Relaxed structures from a DFT study of SiCl4 adsorbed on diamond(111), with one H on each top C atom

They can include metastable forms and reference structures, such as a clean host or a free molecule. Learned potentials proposed many of the starting structures, and made any amorphous part.

A slab (C96Cl4H32Si), relaxed in r2SCAN+rVV10 with the first 48 atoms held:
133
Lattice="10.0616 0 0 -5.0308 8.7136 0 0 0 28" pbc="T T F"
H 1.258 0.726 5
H 3.773 0.726 5
H 6.288 0.726 5
H 8.804 0.726 5
H 0 2.905 5
H 2.515 2.905 5
H 5.031 2.905 5
H 7.546 2.905 5
H -1.258 5.083 5
H 1.258 5.083 5
H 3.773 5.083 5
H 6.288 5.083 5
H -2.515 7.261 5
H 0 7.261 5
H 2.515 7.261 5
H 5.031 7.261 5
C 1.258 0.726 6.101
C 3.773 0.726 6.101
C 6.288 0.726 6.101
C 8.804 0.726 6.101
C 0 2.905 6.101
C 2.515 2.905 6.101
C 5.031 2.905 6.101
C 7.546 2.905 6.101
C -1.258 5.083 6.101
C 1.258 5.083 6.101
C 3.773 5.083 6.101
C 6.288 5.083 6.101
C -2.515 7.261 6.101
C 0 7.261 6.101
C 2.515 7.261 6.101
C 5.031 7.261 6.101
C 0 0 6.615
C 2.515 0 6.615
C 5.031 0 6.615
C 7.546 0 6.615
C -1.258 2.178 6.615
C 1.258 2.178 6.615
C 3.773 2.178 6.615
C 6.288 2.178 6.615
C -2.515 4.357 6.615
C 0 4.357 6.615
C 2.515 4.357 6.615
C 5.031 4.357 6.615
C -3.773 6.535 6.615
C -1.258 6.535 6.615
C 1.258 6.535 6.615
C 3.773 6.535 6.615
C 0 0 8.155
C 2.515 0 8.155
C 5.031 0 8.155
C 7.546 0 8.156
C -1.258 2.178 8.155
C 1.258 2.178 8.155
C 3.773 2.178 8.155
C 6.288 2.178 8.155
C -2.515 4.357 8.155
C 0 4.357 8.155
C 2.515 4.357 8.155
C 5.031 4.357 8.155
C -3.773 6.535 8.155
C -1.258 6.535 8.155
C 1.258 6.535 8.156
C 3.773 6.535 8.156
C 0 1.452 8.667
C 2.515 1.452 8.668
C 5.031 1.452 8.668
C 7.546 1.452 8.668
C -1.258 3.631 8.668
C 1.258 3.631 8.667
C 3.773 3.631 8.668
C 6.289 3.631 8.668
C -2.515 5.809 8.668
C 0 5.809 8.668
C 2.515 5.809 8.668
C 5.031 5.809 8.668
C -3.773 7.987 8.667
C -1.258 7.987 8.668
C 1.258 7.987 8.668
C 3.773 7.987 8.668
C 0 1.452 10.214
C 2.515 1.452 10.216
C 5.031 1.452 10.215
C 7.546 1.452 10.215
C -1.258 3.631 10.214
C 1.258 3.631 10.214
C 3.773 3.631 10.215
C 6.289 3.631 10.215
C -2.515 5.809 10.214
C 0 5.809 10.215
C 2.515 5.809 10.216
C 5.031 5.809 10.215
C -3.773 7.987 10.215
C -1.258 7.987 10.215
C 1.258 7.987 10.216
C 3.773 7.987 10.216
C 1.257 0.726 10.702
C 3.773 0.726 10.702
C 6.289 0.726 10.703
C 8.804 0.727 10.703
C 0.001 2.904 10.7
C 2.515 2.905 10.702
C 5.031 2.904 10.702
C 7.546 2.905 10.702
C -1.258 5.083 10.702
C 1.257 5.083 10.703
C 3.773 5.083 10.703
C 6.289 5.083 10.702
C -2.515 7.262 10.701
C 0 7.261 10.703
C 2.515 7.261 10.703
C 5.031 7.261 10.703
H 1.257 0.726 11.807
H 3.773 0.726 11.807
H 6.289 0.728 11.808
H 8.804 0.728 11.807
H 0.001 2.904 11.803
H 2.515 2.905 11.807
H 5.03 2.904 11.805
H 7.547 2.904 11.807
H -1.256 5.083 11.806
H 1.256 5.082 11.807
H 3.775 5.082 11.807
H 6.289 5.085 11.806
H -2.517 7.262 11.804
H -0.001 7.26 11.807
H 2.515 7.261 11.808
H 5.032 7.261 11.807
Cl -0.777 3.318 14.576
Cl 6.01 3.746 14.56
Cl -2.042 6.368 14.57
Si -2.294 4.478 15.243
Cl -2.303 4.478 17.264

A slab (C96Cl4H32Si), relaxed in r2SCAN+rVV10 with the first 48 atoms held:
133
Lattice="10.0616 0 0 -5.0308 8.7136 0 0 0 28" pbc="T T F"
H 1.258 0.726 5
H 3.773 0.726 5
H 6.288 0.726 5
H 8.804 0.726 5
H 0 2.905 5
H 2.515 2.905 5
H 5.031 2.905 5
H 7.546 2.905 5
H -1.258 5.083 5
H 1.258 5.083 5
H 3.773 5.083 5
H 6.288 5.083 5
H -2.515 7.261 5
H 0 7.261 5
H 2.515 7.261 5
H 5.031 7.261 5
C 1.258 0.726 6.101
C 3.773 0.726 6.101
C 6.288 0.726 6.101
C 8.804 0.726 6.101
C 0 2.905 6.101
C 2.515 2.905 6.101
C 5.031 2.905 6.101
C 7.546 2.905 6.101
C -1.258 5.083 6.101
C 1.258 5.083 6.101
C 3.773 5.083 6.101
C 6.288 5.083 6.101
C -2.515 7.261 6.101
C 0 7.261 6.101
C 2.515 7.261 6.101
C 5.031 7.261 6.101
C 0 0 6.615
C 2.515 0 6.615
C 5.031 0 6.615
C 7.546 0 6.615
C -1.258 2.178 6.615
C 1.258 2.178 6.615
C 3.773 2.178 6.615
C 6.288 2.178 6.615
C -2.515 4.357 6.615
C 0 4.357 6.615
C 2.515 4.357 6.615
C 5.031 4.357 6.615
C -3.773 6.535 6.615
C -1.258 6.535 6.615
C 1.258 6.535 6.615
C 3.773 6.535 6.615
C 0 0 8.155
C 2.515 0 8.155
C 5.031 0 8.155
C 7.546 0 8.155
C -1.258 2.178 8.155
C 1.258 2.178 8.155
C 3.773 2.178 8.155
C 6.288 2.178 8.155
C -2.515 4.357 8.155
C 0 4.357 8.155
C 2.515 4.357 8.155
C 5.031 4.357 8.155
C -3.773 6.535 8.155
C -1.258 6.535 8.155
C 1.258 6.535 8.155
C 3.773 6.535 8.156
C 0 1.452 8.668
C 2.515 1.452 8.668
C 5.031 1.452 8.668
C 7.546 1.452 8.668
C -1.258 3.631 8.668
C 1.258 3.631 8.667
C 3.773 3.631 8.668
C 6.288 3.631 8.668
C -2.515 5.809 8.668
C 0 5.809 8.668
C 2.515 5.809 8.668
C 5.031 5.809 8.668
C -3.773 7.987 8.668
C -1.258 7.988 8.667
C 1.258 7.987 8.668
C 3.773 7.987 8.668
C 0 1.452 10.215
C 2.515 1.452 10.216
C 5.031 1.452 10.216
C 7.546 1.452 10.216
C -1.258 3.631 10.215
C 1.258 3.631 10.214
C 3.773 3.631 10.216
C 6.289 3.631 10.215
C -2.515 5.809 10.215
C 0 5.809 10.215
C 2.515 5.809 10.215
C 5.031 5.809 10.216
C -3.773 7.988 10.215
C -1.258 7.988 10.214
C 1.257 7.987 10.215
C 3.773 7.987 10.216
C 1.258 0.726 10.702
C 3.773 0.726 10.702
C 6.288 0.726 10.703
C 8.804 0.727 10.703
C 0.001 2.905 10.702
C 2.515 2.905 10.702
C 5.031 2.905 10.703
C 7.546 2.905 10.702
C -1.258 5.083 10.702
C 1.258 5.082 10.702
C 3.773 5.083 10.703
C 6.289 5.083 10.703
C -2.515 7.262 10.701
C -0.001 7.262 10.701
C 2.515 7.261 10.703
C 5.031 7.261 10.703
H 1.258 0.726 11.807
H 3.773 0.724 11.807
H 6.288 0.726 11.807
H 8.804 0.727 11.807
H 0.003 2.905 11.805
H 2.514 2.905 11.807
H 5.032 2.905 11.807
H 7.545 2.905 11.806
H -1.258 5.083 11.806
H 1.257 5.08 11.805
H 3.773 5.083 11.807
H 6.289 5.082 11.807
H -2.513 7.264 11.804
H -0.003 7.263 11.805
H 2.514 7.261 11.807
H 5.032 7.261 11.807
Cl -1.111 3.368 14.569
Cl 0.603 6.194 14.571
Cl -2.701 6.262 14.575
Si -1.068 5.274 15.245
Cl -1.064 5.274 17.267

A slab (C96Cl4H32Si), relaxed in r2SCAN+rVV10 with the first 48 atoms held:
133
Lattice="10.0616 0 0 -5.0308 8.7136 0 0 0 28" pbc="T T F"
H 1.258 0.726 5
H 3.773 0.726 5
H 6.288 0.726 5
H 8.804 0.726 5
H 0 2.905 5
H 2.515 2.905 5
H 5.031 2.905 5
H 7.546 2.905 5
H -1.258 5.083 5
H 1.258 5.083 5
H 3.773 5.083 5
H 6.288 5.083 5
H -2.515 7.261 5
H 0 7.261 5
H 2.515 7.261 5
H 5.031 7.261 5
C 1.258 0.726 6.101
C 3.773 0.726 6.101
C 6.288 0.726 6.101
C 8.804 0.726 6.101
C 0 2.905 6.101
C 2.515 2.905 6.101
C 5.031 2.905 6.101
C 7.546 2.905 6.101
C -1.258 5.083 6.101
C 1.258 5.083 6.101
C 3.773 5.083 6.101
C 6.288 5.083 6.101
C -2.515 7.261 6.101
C 0 7.261 6.101
C 2.515 7.261 6.101
C 5.031 7.261 6.101
C 0 0 6.615
C 2.515 0 6.615
C 5.031 0 6.615
C 7.546 0 6.615
C -1.258 2.178 6.615
C 1.258 2.178 6.615
C 3.773 2.178 6.615
C 6.288 2.178 6.615
C -2.515 4.357 6.615
C 0 4.357 6.615
C 2.515 4.357 6.615
C 5.031 4.357 6.615
C -3.773 6.535 6.615
C -1.258 6.535 6.615
C 1.258 6.535 6.615
C 3.773 6.535 6.615
C 0 0 8.155
C 2.515 0 8.155
C 5.031 0 8.155
C 7.546 0 8.155
C -1.258 2.178 8.155
C 1.258 2.178 8.155
C 3.773 2.178 8.155
C 6.288 2.178 8.155
C -2.515 4.357 8.156
C 0 4.357 8.155
C 2.515 4.357 8.155
C 5.031 4.357 8.156
C -3.773 6.535 8.156
C -1.258 6.535 8.155
C 1.258 6.535 8.155
C 3.773 6.535 8.155
C 0 1.452 8.668
C 2.515 1.452 8.668
C 5.031 1.452 8.668
C 7.546 1.452 8.667
C -1.258 3.631 8.668
C 1.258 3.63 8.667
C 3.773 3.631 8.668
C 6.288 3.631 8.668
C -2.515 5.809 8.668
C 0 5.809 8.668
C 2.516 5.809 8.667
C 5.031 5.809 8.668
C -3.773 7.987 8.668
C -1.258 7.987 8.668
C 1.258 7.987 8.668
C 3.773 7.987 8.668
C 0 1.452 10.215
C 2.515 1.452 10.215
C 5.031 1.452 10.215
C 7.546 1.452 10.214
C -1.258 3.631 10.216
C 1.258 3.63 10.214
C 3.773 3.631 10.216
C 6.288 3.631 10.216
C -2.515 5.809 10.216
C 0 5.809 10.214
C 2.515 5.809 10.214
C 5.031 5.809 10.216
C -3.773 7.987 10.216
C -1.258 7.987 10.215
C 1.258 7.987 10.214
C 3.773 7.987 10.215
C 1.258 0.726 10.703
C 3.773 0.726 10.702
C 6.289 0.726 10.702
C 8.804 0.726 10.701
C 0 2.905 10.702
C 2.515 2.905 10.702
C 5.031 2.904 10.703
C 7.546 2.904 10.703
C -1.257 5.083 10.703
C 1.258 5.082 10.7
C 3.773 5.083 10.703
C 6.289 5.083 10.703
C -2.515 7.261 10.703
C 0 7.261 10.702
C 2.515 7.261 10.701
C 5.03 7.261 10.703
H 1.257 0.726 11.807
H 3.773 0.725 11.806
H 6.291 0.726 11.805
H 8.803 0.728 11.805
H 0.001 2.905 11.807
H 2.515 2.905 11.807
H 5.031 2.903 11.808
H 7.546 2.902 11.807
H -1.256 5.084 11.807
H 1.259 5.082 11.802
H 3.771 5.084 11.807
H 6.288 5.083 11.808
H -2.514 7.262 11.808
H 0 7.261 11.806
H 2.515 7.259 11.805
H 5.03 7.261 11.808
Cl 5.08 0.256 14.576
Cl 1.121 5.845 14.583
Cl 3.294 8.335 14.581
Si 1.488 7.718 15.253
Cl 1.487 7.723 17.274

A slab (C96Cl4H32Si), relaxed in r2SCAN+rVV10 with the first 48 atoms held:
133
Lattice="10.0616 0 0 -5.0308 8.7136 0 0 0 28" pbc="T T F"
H 1.258 0.726 5
H 3.773 0.726 5
H 6.288 0.726 5
H 8.804 0.726 5
H 0 2.905 5
H 2.515 2.905 5
H 5.031 2.905 5
H 7.546 2.905 5
H -1.258 5.083 5
H 1.258 5.083 5
H 3.773 5.083 5
H 6.288 5.083 5
H -2.515 7.261 5
H 0 7.261 5
H 2.515 7.261 5
H 5.031 7.261 5
C 1.258 0.726 6.101
C 3.773 0.726 6.101
C 6.288 0.726 6.101
C 8.804 0.726 6.101
C 0 2.905 6.101
C 2.515 2.905 6.101
C 5.031 2.905 6.101
C 7.546 2.905 6.101
C -1.258 5.083 6.101
C 1.258 5.083 6.101
C 3.773 5.083 6.101
C 6.288 5.083 6.101
C -2.515 7.261 6.101
C 0 7.261 6.101
C 2.515 7.261 6.101
C 5.031 7.261 6.101
C 0 0 6.615
C 2.515 0 6.615
C 5.031 0 6.615
C 7.546 0 6.615
C -1.258 2.178 6.615
C 1.258 2.178 6.615
C 3.773 2.178 6.615
C 6.288 2.178 6.615
C -2.515 4.357 6.615
C 0 4.357 6.615
C 2.515 4.357 6.615
C 5.031 4.357 6.615
C -3.773 6.535 6.615
C -1.258 6.535 6.615
C 1.258 6.535 6.615
C 3.773 6.535 6.615
C 0 0 8.155
C 2.515 0 8.155
C 5.031 0 8.155
C 7.546 0 8.155
C -1.258 2.179 8.155
C 1.258 2.178 8.155
C 3.773 2.178 8.155
C 6.288 2.179 8.155
C -2.515 4.357 8.156
C 0 4.357 8.155
C 2.515 4.357 8.155
C 5.031 4.357 8.156
C -3.773 6.535 8.156
C -1.258 6.535 8.155
C 1.258 6.535 8.155
C 3.773 6.535 8.155
C 0 1.452 8.667
C 2.515 1.452 8.668
C 5.031 1.452 8.668
C 7.546 1.452 8.667
C -1.258 3.631 8.668
C 1.258 3.631 8.668
C 3.773 3.631 8.668
C 6.289 3.631 8.668
C -2.515 5.809 8.668
C 0 5.809 8.667
C 2.515 5.809 8.668
C 5.031 5.809 8.668
C -3.773 7.987 8.668
C -1.258 7.987 8.668
C 1.258 7.988 8.668
C 3.773 7.987 8.668
C 0 1.453 10.214
C 2.515 1.452 10.216
C 5.031 1.452 10.216
C 7.546 1.453 10.214
C -1.258 3.631 10.216
C 1.258 3.631 10.215
C 3.773 3.631 10.216
C 6.289 3.631 10.216
C -2.515 5.809 10.216
C 0 5.809 10.214
C 2.515 5.809 10.215
C 5.031 5.809 10.216
C -3.773 7.988 10.216
C -1.258 7.987 10.215
C 1.258 7.988 10.214
C 3.773 7.988 10.215
C 1.257 0.726 10.702
C 3.773 0.726 10.702
C 6.289 0.726 10.702
C 8.804 0.727 10.7
C 0 2.905 10.702
C 2.515 2.905 10.702
C 5.031 2.905 10.703
C 7.546 2.904 10.703
C -1.257 5.083 10.703
C 1.257 5.083 10.701
C 3.773 5.083 10.703
C 6.288 5.083 10.703
C -2.515 7.262 10.703
C 0 7.261 10.701
C 2.515 7.262 10.702
C 5.03 7.262 10.703
H 1.256 0.727 11.807
H 3.773 0.727 11.807
H 6.29 0.727 11.806
H 8.804 0.728 11.803
H 0 2.904 11.807
H 2.515 2.906 11.807
H 5.031 2.904 11.808
H 7.547 2.903 11.807
H -1.256 5.084 11.807
H 1.255 5.084 11.805
H 3.772 5.084 11.807
H 6.288 5.083 11.808
H -2.515 7.262 11.808
H 0.001 7.259 11.805
H 2.515 7.262 11.806
H 5.03 7.262 11.808
Cl 8.386 0.072 14.586
Cl 2.05 5.755 14.63
Cl 0.074 8.408 14.591
Si 1.824 7.659 15.276
Cl 1.826 7.691 17.298
